Relaxed structures from a DFT study of these cases:
- HfCl4 adsorbed on a full inhibitor layer of pyrrole (bound by pyrrole → C4H4N* + ½ H2; 4.0 per nm²) on bare Cu(111)
- the reaction [C4H4N]* + HfCl4 → Cl* + [C4H4N]HfCl3* at a full inhibitor layer of pyrrole (bound by pyrrole → C4H4N* + ½ H2; 4.0 per nm²) on bare Cu(111)
- the reaction HfCl4 → HfCl3* + Cl* at a full inhibitor layer of pyrrole (bound by pyrrole → C4H4N* + ½ H2; 4.0 per nm²) on bare Cu(111)
- HfCl4 adsorbed on a full inhibitor layer of pyrrole (bound by pyrrole → C4H4N* + ½ H2; 4.0 per nm²), less one molecule per cell, on bare Cu(111)
- the reaction HfCl4 → HfCl3* + Cl* at a full inhibitor layer of pyrrole (bound by pyrrole → C4H4N* + ½ H2; 4.0 per nm²), less one molecule per cell, on bare Cu(111)

They can include metastable forms and reference structures, such as a clean host or a free molecule. Learned potentials proposed many of the starting structures, and made any amorphous part.

A slab (C24Cl4Cu108H24HfN6), relaxed in r2SCAN+rVV10 with the first 54 atoms held:
167
Lattice="13.0813 0 0 -6.5407 11.3288 0 0 0 27.5" pbc="T T F"
Cu 2.907 0 6
Cu 7.267 0 6
Cu 11.628 0 6
Cu 0.727 1.259 6
Cu 5.087 1.259 6
Cu 9.448 1.259 6
Cu -1.454 2.518 6
Cu 2.907 2.518 6
Cu 7.267 2.518 6
Cu 0.727 3.776 6
Cu 5.087 3.776 6
Cu 9.448 3.776 6
Cu -1.454 5.035 6
Cu 2.907 5.035 6
Cu 7.267 5.035 6
Cu -3.634 6.294 6
Cu 0.727 6.294 6
Cu 5.087 6.294 6
Cu -1.454 7.553 6
Cu 2.907 7.553 6
Cu 7.267 7.553 6
Cu -3.634 8.811 6
Cu 0.727 8.811 6
Cu 5.087 8.811 6
Cu -5.814 10.07 6
Cu -1.453 10.07 6
Cu 2.907 10.07 6
Cu 1.454 0 8.055
Cu 5.814 0 8.055
Cu 10.174 0 8.055
Cu -0.727 1.259 8.055
Cu 3.634 1.259 8.055
Cu 7.994 1.259 8.055
Cu 1.454 2.518 8.055
Cu 5.814 2.518 8.055
Cu 10.174 2.518 8.055
Cu -0.727 3.776 8.055
Cu 3.634 3.776 8.055
Cu 7.994 3.776 8.055
Cu -2.907 5.035 8.055
Cu 1.454 5.035 8.055
Cu 5.814 5.035 8.055
Cu -0.727 6.294 8.055
Cu 3.634 6.294 8.055
Cu 7.994 6.294 8.055
Cu -2.907 7.553 8.055
Cu 1.454 7.553 8.055
Cu 5.814 7.553 8.055
Cu -5.087 8.811 8.055
Cu -0.727 8.811 8.055
Cu 3.634 8.811 8.055
Cu -2.907 10.07 8.055
Cu 1.454 10.07 8.055
Cu 5.814 10.07 8.055
Cu 6.52 3.749 10.042
Cu 6.532 1.214 10.105
Cu 10.893 1.246 10.104
Cu 2.196 1.266 10.111
Cu -0.017 2.501 10.073
Cu 4.353 2.483 10.109
Cu 8.734 2.487 10.114
Cu 2.17 3.767 10.085
Cu 10.886 3.754 10.129
Cu 4.314 5.017 10.075
Cu 8.724 5.021 10.096
Cu -0.024 5.057 10.108
Cu -2.222 6.281 10.13
Cu 6.536 6.304 10.064
Cu -0.004 7.532 10.097
Cu 8.703 7.534 10.083
Cu 4.343 7.551 10.082
Cu -2.164 8.819 10.083
Cu 2.176 8.812 10.11
Cu 4.354 10.029 10.115
Cu -4.377 10.076 10.078
Cu -0.003 10.075 10.127
Cu -2.164 11.312 10.141
Cu 6.544 11.311 10.073
Cu 8.746 -0.001 10.179
Cu 2.149 6.264 10.183
Cu 6.529 8.787 10.189
Cu 7.233 2.515 12.037
Cu 0.673 3.782 12.036
Cu 7.197 4.989 12.005
Cu 5.068 6.251 12.021
Cu -3.637 8.829 12.014
Cu 2.917 0.002 12.113
Cu 0.742 1.253 12.072
Cu -1.384 2.49 12.131
Cu 5.1 3.769 12.061
Cu -1.514 7.547 12.08
Cu 2.912 7.531 12.122
Cu 0.717 8.787 12.077
Cu 5.111 11.278 12.05
Cu 7.355 -0.001 12.177
Cu 5.062 1.283 12.211
Cu 2.9 2.54 12.179
Cu 9.362 3.814 12.161
Cu -1.516 5.015 12.151
Cu 2.859 5.01 12.22
Cu 9.383 6.306 12.232
Cu 7.271 7.508 12.213
Cu -1.475 10.017 12.229
Cu 2.966 10.03 12.217
Cu 7.263 10.051 12.167
Cu 9.509 1.256 12.276
Cu 0.66 6.289 12.284
Cu 5.103 8.728 12.266
N 3.029 3.918 13.901
N 10.029 2.09 14.038
N 8.13 6.896 13.98
N 6.946 0.083 14.143
H -1.8 7.093 14.115
N 0.275 6.498 14.169
H 3.135 7.515 14.157
C 3.726 8.43 14.237
C 6.057 1.134 14.258
C 11.366 2.36 14.278
H 1.16 2.953 14.33
C 9.362 3.265 14.315
H 4.943 4.787 14.328
H 6.966 5.123 14.289
C -0.352 10.269 14.267
Cl -5.208 11.132 14.277
C 4.739 0.677 14.436
H 12.074 1.543 14.368
H 6.415 2.144 14.409
H 8.287 3.259 14.421
H 0.114 9.3 14.425
C -1.714 10.577 14.438
H -3.827 8.625 14.501
C 5.078 8.45 14.638
C 3.197 9.724 14.554
H 2.169 10.051 14.555
C 2.124 3.258 14.714
C -1.548 3.684 14.737
C 4.124 4.195 14.711
C -0.892 7.007 14.708
H 5.747 7.607 14.743
H 3.887 1.264 14.753
C 10.256 4.259 14.758
C 7.443 5.974 14.757
H -2.474 9.909 14.803
C -4.449 7.82 14.863
H -0.633 4.144 15.082
H 9.997 5.24 15.124
H 2.14 5.965 15.07
C 1.162 6.4 15.211
N 5.361 9.653 15.235
C 4.233 10.422 15.155
H 10.745 0.09 15.56
C 2.63 3.116 15.989
C 3.905 3.725 15.989
C 7.491 6.313 16.084
C -0.744 7.234 16.062
C 8.264 7.505 16.165
C 0.575 6.841 16.384
Hf 7.048 10.165 16.567
H -1.5 7.613 16.734
H 2.132 2.639 16.819
H 4.577 3.82 16.828
H 7.044 5.78 16.908
H -4.419 7.939 17.068
Cl -0.305 0.926 17.18
Cl -3.777 10.463 17.249
H 1.039 6.854 17.358
Cl 6.163 8.922 18.333

A slab (C24Cl4Cu108H24HfN6), relaxed in r2SCAN+rVV10 with the first 54 atoms held:
167
Lattice="13.0813 0 0 -6.5407 11.3288 0 0 0 27.5" pbc="T T F"
Cu 2.907 0 6
Cu 7.267 0 6
Cu 11.628 0 6
Cu 0.727 1.259 6
Cu 5.087 1.259 6
Cu 9.448 1.259 6
Cu -1.454 2.518 6
Cu 2.907 2.518 6
Cu 7.267 2.518 6
Cu 0.727 3.776 6
Cu 5.087 3.776 6
Cu 9.448 3.776 6
Cu -1.454 5.035 6
Cu 2.907 5.035 6
Cu 7.267 5.035 6
Cu -3.634 6.294 6
Cu 0.727 6.294 6
Cu 5.087 6.294 6
Cu -1.454 7.553 6
Cu 2.907 7.553 6
Cu 7.267 7.553 6
Cu -3.634 8.811 6
Cu 0.727 8.811 6
Cu 5.087 8.811 6
Cu -5.814 10.07 6
Cu -1.453 10.07 6
Cu 2.907 10.07 6
Cu 1.454 0 8.055
Cu 5.814 0 8.055
Cu 10.174 0 8.055
Cu -0.727 1.259 8.055
Cu 3.634 1.259 8.055
Cu 7.994 1.259 8.055
Cu 1.454 2.518 8.055
Cu 5.814 2.518 8.055
Cu 10.174 2.518 8.055
Cu -0.727 3.776 8.055
Cu 3.634 3.776 8.055
Cu 7.994 3.776 8.055
Cu -2.907 5.035 8.055
Cu 1.454 5.035 8.055
Cu 5.814 5.035 8.055
Cu -0.727 6.294 8.055
Cu 3.634 6.294 8.055
Cu 7.994 6.294 8.055
Cu -2.907 7.553 8.055
Cu 1.454 7.553 8.055
Cu 5.814 7.553 8.055
Cu -5.087 8.811 8.055
Cu -0.727 8.811 8.055
Cu 3.634 8.811 8.055
Cu -2.907 10.07 8.055
Cu 1.454 10.07 8.055
Cu 5.814 10.07 8.055
Cu 6.521 3.756 10.042
Cu 6.532 1.221 10.1
Cu 10.889 1.235 10.109
Cu 2.194 1.258 10.109
Cu -0.017 2.492 10.069
Cu 4.347 2.482 10.097
Cu 8.736 2.482 10.114
Cu 10.88 3.748 10.132
Cu 2.171 3.764 10.084
Cu -0.025 5.045 10.114
Cu 4.304 5.019 10.085
Cu 8.705 5.001 10.076
Cu -2.199 6.256 10.079
Cu 6.522 6.305 10.09
Cu -0.003 7.526 10.086
Cu 4.321 7.538 10.083
Cu 8.685 7.528 10.083
Cu -2.179 8.809 10.076
Cu 2.177 8.798 10.119
Cu 6.557 8.783 10.137
Cu 4.339 10.038 10.091
Cu -4.373 10.066 10.087
Cu -0.01 10.069 10.119
Cu -2.163 11.305 10.129
Cu 6.535 11.299 10.075
Cu 2.145 6.266 10.228
Cu 2.182 11.316 10.183
Cu 7.233 2.527 12.033
Cu 0.676 3.766 12.027
Cu 5.102 3.78 12.039
Cu 7.204 5.013 12.04
Cu -1.528 7.505 12.039
Cu -3.658 8.777 12.047
Cu 0.738 1.227 12.067
Cu -1.396 2.469 12.125
Cu 5.027 6.257 12.061
Cu 9.412 6.28 12.069
Cu 5.115 8.739 12.081
Cu 0.704 8.777 12.055
Cu -3.612 11.307 12.105
Cu 5.093 11.251 12.067
Cu 7.296 0.008 12.189
Cu 9.483 1.245 12.25
Cu 5.063 1.286 12.176
Cu 2.902 2.514 12.173
Cu 9.347 3.825 12.168
Cu -1.509 4.985 12.186
Cu 2.916 7.528 12.236
Cu -1.498 9.97 12.208
Cu 2.947 10.015 12.217
Cu 7.275 10.036 12.159
Cu 2.847 4.975 12.273
Cu 0.644 6.29 12.303
Cu 7.256 7.498 12.291
N 2.838 3.625 13.903
N 6.721 0.055 14.124
N 9.922 1.976 14.091
H -1.778 7.391 14.121
C 11.244 2.366 14.244
N 0.178 6.461 14.183
N 7.463 7.097 14.201
C -0.491 10.189 14.247
C 5.763 1.041 14.276
H 0.913 2.741 14.257
C 9.179 3.124 14.263
H 6.438 5.245 14.258
Cl -5.512 11.006 14.293
H 12.015 1.623 14.417
H 6.053 2.069 14.445
H 8.108 3.06 14.4
H 4.769 4.399 14.404
H 0.049 9.258 14.389
C 2.986 9.771 14.401
H 2.085 10.371 14.421
C 4.488 0.485 14.484
C -1.745 3.748 14.516
C 10.008 4.237 14.515
H 2.286 7.628 14.512
C 3.104 8.339 14.487
C -1.869 10.401 14.456
C 1.857 3.037 14.69
C -0.994 6.949 14.735
H 3.595 1.011 14.793
C 3.883 3.906 14.773
H -0.862 4.286 14.835
H 9.691 5.225 14.813
C 7.049 5.952 14.806
H -2.58 9.666 14.795
C 4.235 10.269 14.778
C 4.403 8.083 14.922
H -4.293 8.633 14.861
H 4.497 11.297 14.944
H 1.896 5.561 15.081
N 5.091 9.254 15.107
C 0.922 5.993 15.238
H 4.852 7.132 15.166
C 8.168 7.799 15.16
C 2.273 2.939 15.998
C 3.567 3.51 16.053
C 7.476 5.886 16.125
C -0.987 6.802 16.106
C 0.246 6.188 16.428
C 8.217 7.053 16.35
Hf 6.803 9.729 16.475
H 1.707 2.516 16.813
H 7.259 5.104 16.836
H -1.767 7.109 16.785
H 4.191 3.62 16.927
Cl 12.485 0.474 17.172
H 8.726 7.332 17.258
Cl -4.074 10.115 17.287
H 0.606 5.925 17.411
Cl 5.847 8.431 18.157

A slab (C24Cu108H24N6), relaxed in r2SCAN+rVV10 with the first 54 atoms held:
162
Lattice="13.0813 0 0 -6.5407 11.3288 0 0 0 25" pbc="T T F"
Cu 2.907 0 6
Cu 7.267 0 6
Cu 11.628 0 6
Cu 0.727 1.259 6
Cu 5.087 1.259 6
Cu 9.448 1.259 6
Cu -1.454 2.518 6
Cu 2.907 2.518 6
Cu 7.267 2.518 6
Cu 0.727 3.776 6
Cu 5.087 3.776 6
Cu 9.448 3.776 6
Cu -1.454 5.035 6
Cu 2.907 5.035 6
Cu 7.267 5.035 6
Cu -3.634 6.294 6
Cu 0.727 6.294 6
Cu 5.087 6.294 6
Cu -1.454 7.553 6
Cu 2.907 7.553 6
Cu 7.267 7.553 6
Cu -3.634 8.811 6
Cu 0.727 8.811 6
Cu 5.087 8.811 6
Cu -5.814 10.07 6
Cu -1.453 10.07 6
Cu 2.907 10.07 6
Cu 1.454 0 8.056
Cu 5.814 0 8.056
Cu 10.174 0 8.056
Cu -0.727 1.259 8.056
Cu 3.634 1.259 8.056
Cu 7.994 1.259 8.056
Cu 1.454 2.518 8.056
Cu 5.814 2.518 8.056
Cu 10.174 2.518 8.056
Cu -0.727 3.776 8.056
Cu 3.634 3.776 8.056
Cu 7.994 3.776 8.056
Cu -2.907 5.035 8.056
Cu 1.454 5.035 8.056
Cu 5.814 5.035 8.056
Cu -0.727 6.294 8.056
Cu 3.634 6.294 8.056
Cu 7.994 6.294 8.056
Cu -2.907 7.553 8.056
Cu 1.454 7.553 8.056
Cu 5.814 7.553 8.056
Cu -5.087 8.811 8.056
Cu -0.727 8.811 8.056
Cu 3.634 8.811 8.056
Cu -2.907 10.07 8.056
Cu 1.454 10.07 8.056
Cu 5.814 10.07 8.056
Cu 6.52 3.754 10.047
Cu 13.055 0.005 10.135
Cu 2.17 1.244 10.097
Cu 6.527 1.222 10.103
Cu -0.003 2.487 10.112
Cu 4.351 2.481 10.103
Cu 8.731 2.493 10.106
Cu 10.896 3.74 10.132
Cu 2.165 3.761 10.073
Cu -0.025 5.044 10.118
Cu 4.34 5.031 10.056
Cu 8.717 5.023 10.095
Cu -2.223 6.259 10.134
Cu 2.145 6.295 10.129
Cu 6.531 6.304 10.08
Cu -0.002 7.522 10.093
Cu 8.718 7.532 10.081
Cu 4.336 7.554 10.102
Cu -2.157 8.815 10.081
Cu 2.182 8.814 10.106
Cu 6.543 8.775 10.092
Cu -4.354 10.075 10.062
Cu -0.004 10.074 10.124
Cu 4.362 10.053 10.133
Cu 8.728 0.014 10.158
Cu 10.902 1.22 10.169
Cu -2.166 11.321 10.158
Cu 7.205 2.532 12.034
Cu 7.178 4.985 12.029
Cu -3.612 8.831 12.028
Cu -5.762 10.015 12.034
Cu 2.893 2.544 12.111
Cu 0.733 3.792 12.066
Cu 5.042 3.791 12.088
Cu 9.357 3.827 12.136
Cu 2.911 5.015 12.085
Cu 5.052 6.245 12.082
Cu -1.497 7.522 12.069
Cu 5.163 8.694 12.129
Cu 0.698 8.771 12.069
Cu 2.863 10.034 12.143
Cu -3.623 11.313 12.141
Cu 7.298 0.012 12.174
Cu 0.775 1.211 12.197
Cu 5.036 1.318 12.225
Cu -1.364 2.491 12.153
Cu -1.494 5.011 12.184
Cu 9.405 6.293 12.241
Cu 2.904 7.53 12.175
Cu 7.303 7.504 12.175
Cu -1.469 10.013 12.242
Cu 9.465 1.306 12.254
Cu 0.705 6.278 12.257
Cu 5.116 11.222 12.266
N 8.161 6.907 13.916
N 1.358 1.197 14.044
N 6.882 0.088 14.142
N 9.926 2.14 14.053
N 4.688 10.344 14.063
N 0.678 6.32 14.175
C 6.052 1.185 14.261
C 11.279 2.336 14.278
C 9.333 3.371 14.262
H -3.492 8.444 14.319
C 5.24 9.091 14.266
C 3.329 10.193 14.271
C -0.47 10.317 14.315
H 11.93 1.482 14.415
H 6.475 2.175 14.378
H 1.542 3.308 14.386
H 8.262 3.449 14.386
H 6.693 5.398 14.351
H 6.307 8.971 14.408
H 2.697 11.062 14.394
C 4.719 0.8 14.492
H -1.207 7.272 14.537
H -0.039 9.333 14.462
H -5.257 10.443 14.53
C -1.805 10.703 14.53
C -1.547 3.677 14.639
C 10.293 4.338 14.631
H 2.536 5.362 14.626
C 4.24 8.155 14.606
C 3.019 8.858 14.61
C -4.201 7.749 14.748
H 3.897 1.437 14.793
C 1.59 2.317 14.814
C 7.377 6.134 14.759
C 1.431 0.12 14.896
H 4.407 7.135 14.916
H 2.063 8.473 14.937
H -2.619 10.089 14.876
H -0.603 4.084 14.973
H -2.99 5.348 14.96
C 1.641 5.827 15.022
C -0.306 6.858 14.973
C 1.791 1.956 16.133
C 7.597 6.48 16.073
C 8.566 7.514 16.067
C 1.691 0.545 16.185
C 1.279 6.047 16.337
C 0.027 6.71 16.306
H 7.12 6.042 16.936
H -4.097 8.02 16.924
H 1.965 2.632 16.956
H -4.757 11.244 17.057
H 1.846 5.77 17.212
H -0.564 7.026 17.151

A slab (C24Cl4Cu108H24HfN6), relaxed in r2SCAN+rVV10 with the first 54 atoms held:
167
Lattice="13.0813 0 0 -6.5407 11.3288 0 0 0 27.5" pbc="T T F"
Cu 2.907 0 6
Cu 7.267 0 6
Cu 11.628 0 6
Cu 0.727 1.259 6
Cu 5.087 1.259 6
Cu 9.448 1.259 6
Cu -1.454 2.518 6
Cu 2.907 2.518 6
Cu 7.267 2.518 6
Cu 0.727 3.776 6
Cu 5.087 3.776 6
Cu 9.448 3.776 6
Cu -1.454 5.035 6
Cu 2.907 5.035 6
Cu 7.267 5.035 6
Cu -3.634 6.294 6
Cu 0.727 6.294 6
Cu 5.087 6.294 6
Cu -1.454 7.553 6
Cu 2.907 7.553 6
Cu 7.267 7.553 6
Cu -3.634 8.811 6
Cu 0.727 8.811 6
Cu 5.087 8.811 6
Cu -5.814 10.07 6
Cu -1.453 10.07 6
Cu 2.907 10.07 6
Cu 1.454 0 8.055
Cu 5.814 0 8.055
Cu 10.174 0 8.055
Cu -0.727 1.259 8.055
Cu 3.634 1.259 8.055
Cu 7.994 1.259 8.055
Cu 1.454 2.518 8.055
Cu 5.814 2.518 8.055
Cu 10.174 2.518 8.055
Cu -0.727 3.776 8.055
Cu 3.634 3.776 8.055
Cu 7.994 3.776 8.055
Cu -2.907 5.035 8.055
Cu 1.454 5.035 8.055
Cu 5.814 5.035 8.055
Cu -0.727 6.294 8.055
Cu 3.634 6.294 8.055
Cu 7.994 6.294 8.055
Cu -2.907 7.553 8.055
Cu 1.454 7.553 8.055
Cu 5.814 7.553 8.055
Cu -5.087 8.811 8.055
Cu -0.727 8.811 8.055
Cu 3.634 8.811 8.055
Cu -2.907 10.07 8.055
Cu 1.454 10.07 8.055
Cu 5.814 10.07 8.055
Cu 13.052 0.018 10.148
Cu 2.167 1.233 10.126
Cu 6.525 1.226 10.081
Cu 10.887 1.216 10.12
Cu 0.022 2.497 10.086
Cu 4.352 2.507 10.105
Cu 8.723 2.507 10.077
Cu 10.879 3.745 10.084
Cu 2.184 3.773 10.1
Cu 6.508 3.778 10.065
Cu -0.008 5.037 10.082
Cu 4.346 5.039 10.088
Cu -2.211 6.276 10.076
Cu 2.159 6.278 10.122
Cu 6.525 6.291 10.116
Cu 0.014 7.523 10.09
Cu 4.364 7.541 10.121
Cu 8.705 7.514 10.093
Cu -2.177 8.797 10.074
Cu 2.185 8.832 10.101
Cu 6.53 8.793 10.104
Cu -4.362 10.064 10.075
Cu -0.021 10.073 10.125
Cu 4.355 10.055 10.135
Cu -2.184 11.301 10.124
Cu 8.701 0.01 10.167
Cu 8.734 5.002 10.158
Cu -1.405 2.508 12.038
Cu 7.22 2.535 11.994
Cu -1.488 4.991 12.046
Cu -1.466 7.482 12.04
Cu -3.662 8.775 12.048
Cu 5.034 1.269 12.117
Cu 2.885 2.52 12.114
Cu 0.713 3.802 12.078
Cu 5.087 3.759 12.132
Cu 2.904 5.042 12.141
Cu 7.266 5.013 12.091
Cu 2.895 7.566 12.088
Cu 0.725 8.781 12.078
Cu -5.782 10.053 12.052
Cu 7.24 0.032 12.22
Cu 9.431 1.333 12.172
Cu 0.712 6.288 12.24
Cu 5.089 6.293 12.174
Cu 9.462 6.267 12.234
Cu 7.289 7.511 12.179
Cu 5.117 8.758 12.171
Cu -1.503 9.918 12.188
Cu 2.84 10.077 12.19
Cu -3.628 11.292 12.166
Cu 5.072 11.322 12.235
Cu 0.734 1.254 12.258
Cu 9.432 3.757 12.265
N 9.466 2.637 13.993
N 4.515 10.522 13.962
N 6.469 0.003 14.096
N 0.983 1.543 14.146
Cl 4.585 4.92 14.088
N 0.561 5.957 14.119
C 5.377 0.85 14.203
H 1.847 3.525 14.198
H -1.369 5.03 14.229
H 6.12 9.162 14.323
C -0.572 10.062 14.264
C 4.193 0.128 14.441
H 9.158 0.098 14.397
H 5.503 1.912 14.37
H 7.378 2.482 14.389
H -1.496 2.602 14.424
H -4.737 8.762 14.421
H 0.097 9.215 14.385
C 5.048 9.307 14.358
C 3.213 10.525 14.418
H -2.456 7.214 14.529
C -1.966 10.092 14.476
C -3.483 6.894 14.612
C 8.404 7.691 14.566
H 3.239 0.544 14.74
C 1.695 2.583 14.716
C 8.374 2.493 14.808
C 10.579 2.539 14.822
C -0.491 5.358 14.777
H 2.429 6.711 14.798
H -2.582 9.271 14.802
H -6.284 11.035 14.942
C 7.367 6.87 14.971
C 0.826 0.6 15.128
C 9.212 5.646 15.065
C 1.498 6.249 15.077
H 6.328 7.098 15.122
C 4.113 8.589 15.119
C 2.95 9.357 15.15
H 9.833 4.792 15.293
N 7.854 5.621 15.295
H 4.279 7.643 15.614
H 2.035 9.121 15.67
C 1.975 2.301 16.042
C 8.774 2.332 16.134
C 10.201 2.366 16.125
C -0.234 5.279 16.129
C 1.416 1.032 16.306
C 1.046 5.854 16.322
H 2.482 2.957 16.731
H 8.163 1.938 16.937
Hf 7.201 4.398 16.911
H -0.881 4.855 16.882
H 10.857 2.251 16.973
Cl 5.615 2.676 16.958
H 1.424 0.499 17.245
H 1.576 5.959 17.256
Cl 5.714 6.031 17.664
Cl 8.689 4.447 18.683

A slab (C24Cl4Cu108H24HfN6), relaxed in r2SCAN+rVV10 with the first 54 atoms held:
167
Lattice="13.0813 0 0 -6.5407 11.3288 0 0 0 27.5" pbc="T T F"
Cu 2.907 0 6
Cu 7.267 0 6
Cu 11.628 0 6
Cu 0.727 1.259 6
Cu 5.087 1.259 6
Cu 9.448 1.259 6
Cu -1.454 2.518 6
Cu 2.907 2.518 6
Cu 7.267 2.518 6
Cu 0.727 3.776 6
Cu 5.087 3.776 6
Cu 9.448 3.776 6
Cu -1.454 5.035 6
Cu 2.907 5.035 6
Cu 7.267 5.035 6
Cu -3.634 6.294 6
Cu 0.727 6.294 6
Cu 5.087 6.294 6
Cu -1.454 7.553 6
Cu 2.907 7.553 6
Cu 7.267 7.553 6
Cu -3.634 8.811 6
Cu 0.727 8.811 6
Cu 5.087 8.811 6
Cu -5.814 10.07 6
Cu -1.453 10.07 6
Cu 2.907 10.07 6
Cu 1.454 0 8.055
Cu 5.814 0 8.055
Cu 10.174 0 8.055
Cu -0.727 1.259 8.055
Cu 3.634 1.259 8.055
Cu 7.994 1.259 8.055
Cu 1.454 2.518 8.055
Cu 5.814 2.518 8.055
Cu 10.174 2.518 8.055
Cu -0.727 3.776 8.055
Cu 3.634 3.776 8.055
Cu 7.994 3.776 8.055
Cu -2.907 5.035 8.055
Cu 1.454 5.035 8.055
Cu 5.814 5.035 8.055
Cu -0.727 6.294 8.055
Cu 3.634 6.294 8.055
Cu 7.994 6.294 8.055
Cu -2.907 7.553 8.055
Cu 1.454 7.553 8.055
Cu 5.814 7.553 8.055
Cu -5.087 8.811 8.055
Cu -0.727 8.811 8.055
Cu 3.634 8.811 8.055
Cu -2.907 10.07 8.055
Cu 1.454 10.07 8.055
Cu 5.814 10.07 8.055
Cu 13.071 0.005 10.097
Cu 2.178 1.244 10.097
Cu 6.534 1.222 10.08
Cu 10.918 1.239 10.086
Cu 0.014 2.523 10.123
Cu 4.35 2.492 10.127
Cu 8.733 2.505 10.09
Cu 2.157 3.73 10.128
Cu 6.521 3.761 10.072
Cu 10.867 3.755 10.105
Cu 0.013 5.026 10.133
Cu 4.335 5.013 10.081
Cu 8.7 4.988 10.14
Cu -2.203 6.27 10.062
Cu 2.149 6.28 10.095
Cu 6.526 6.259 10.089
Cu -0.007 7.536 10.088
Cu 4.361 7.541 10.11
Cu 8.702 7.52 10.065
Cu -2.192 8.804 10.085
Cu 2.163 8.824 10.114
Cu 6.5 8.782 10.091
Cu -4.382 10.041 10.068
Cu -0.023 10.067 10.138
Cu -2.172 11.303 10.101
Cu 2.167 11.3 10.12
Cu 4.354 10.057 10.157
Cu 7.27 2.502 12.016
Cu 5.09 1.212 12.138
Cu 9.472 1.261 12.07
Cu -1.447 2.554 12.094
Cu 5.087 3.739 12.105
Cu -1.505 5.044 12.065
Cu 2.874 5.021 12.071
Cu 5.049 6.277 12.12
Cu 9.416 6.273 12.119
Cu -1.537 7.501 12.055
Cu 2.907 7.544 12.069
Cu 7.267 7.505 12.084
Cu -3.7 8.747 12.102
Cu 0.686 8.798 12.127
Cu 7.259 10.023 12.056
Cu -3.648 11.243 12.059
Cu 7.316 0.029 12.185
Cu 11.67 0.072 12.151
Cu 0.751 1.241 12.154
Cu 2.952 2.457 12.177
Cu 7.254 5.013 12.15
Cu 0.688 6.341 12.208
Cu 5.102 8.759 12.235
Cu -1.536 9.946 12.196
Cu 2.89 10.037 12.229
Cu 0.672 3.843 12.254
Cu 9.425 3.76 12.306
N 6.766 0.028 14.123
N 2.467 2.345 14.124
Cl 5.704 4.911 14.128
N 0.615 6.84 14.075
N 5.013 11.17 14.141
C 5.609 0.79 14.222
C 1.298 1.601 14.248
C -0.184 10.054 14.232
C 2.095 3.649 14.3
N 9.297 3.671 14.252
C 5.528 9.899 14.271
C 3.647 11.038 14.277
H 1.344 0.533 14.426
H 9.558 0.584 14.409
H 5.648 1.851 14.433
H 2.851 4.418 14.412
H -1.501 6.884 14.445
H 6.909 7.248 14.369
H 0.522 9.241 14.352
H 6.591 9.753 14.415
C -1.58 9.96 14.41
C -2.054 11.293 14.422
C 0.203 2.444 14.527
H 7.496 2.566 14.522
C 0.708 3.762 14.545
H 2.704 6.792 14.535
C 4.513 8.951 14.479
C 3.289 9.693 14.478
H -4.459 9.326 14.646
H 3.504 0.315 14.692
H -2.12 9.071 14.684
H -0.794 2.121 14.783
H -1.955 4.628 14.775
H 4.644 7.938 14.835
H 2.35 9.317 14.845
H 0.191 4.648 14.874
C -0.506 6.899 14.875
C 1.697 6.864 14.926
C 8.335 3.053 14.993
C 7.789 7.312 14.994
C 10.277 4.061 15.126
C -4.439 8.391 15.191
N 8.073 6.316 15.898
C 1.277 6.943 16.238
C -0.138 6.966 16.204
C 8.698 3.042 16.345
C -3.594 8.052 16.27
C 9.961 3.689 16.414
C 9.115 6.79 16.672
H -2.823 8.656 16.721
Cl 5.385 2.878 16.807
Hf 6.78 4.814 16.776
H -0.807 7.018 17.049
H 8.224 2.457 17.122
Cl 5.049 6.385 17.109
H 1.913 6.964 17.109
H 10.545 3.874 17.302
H -3.568 6.198 17.478
Cl 7.558 4.776 18.968
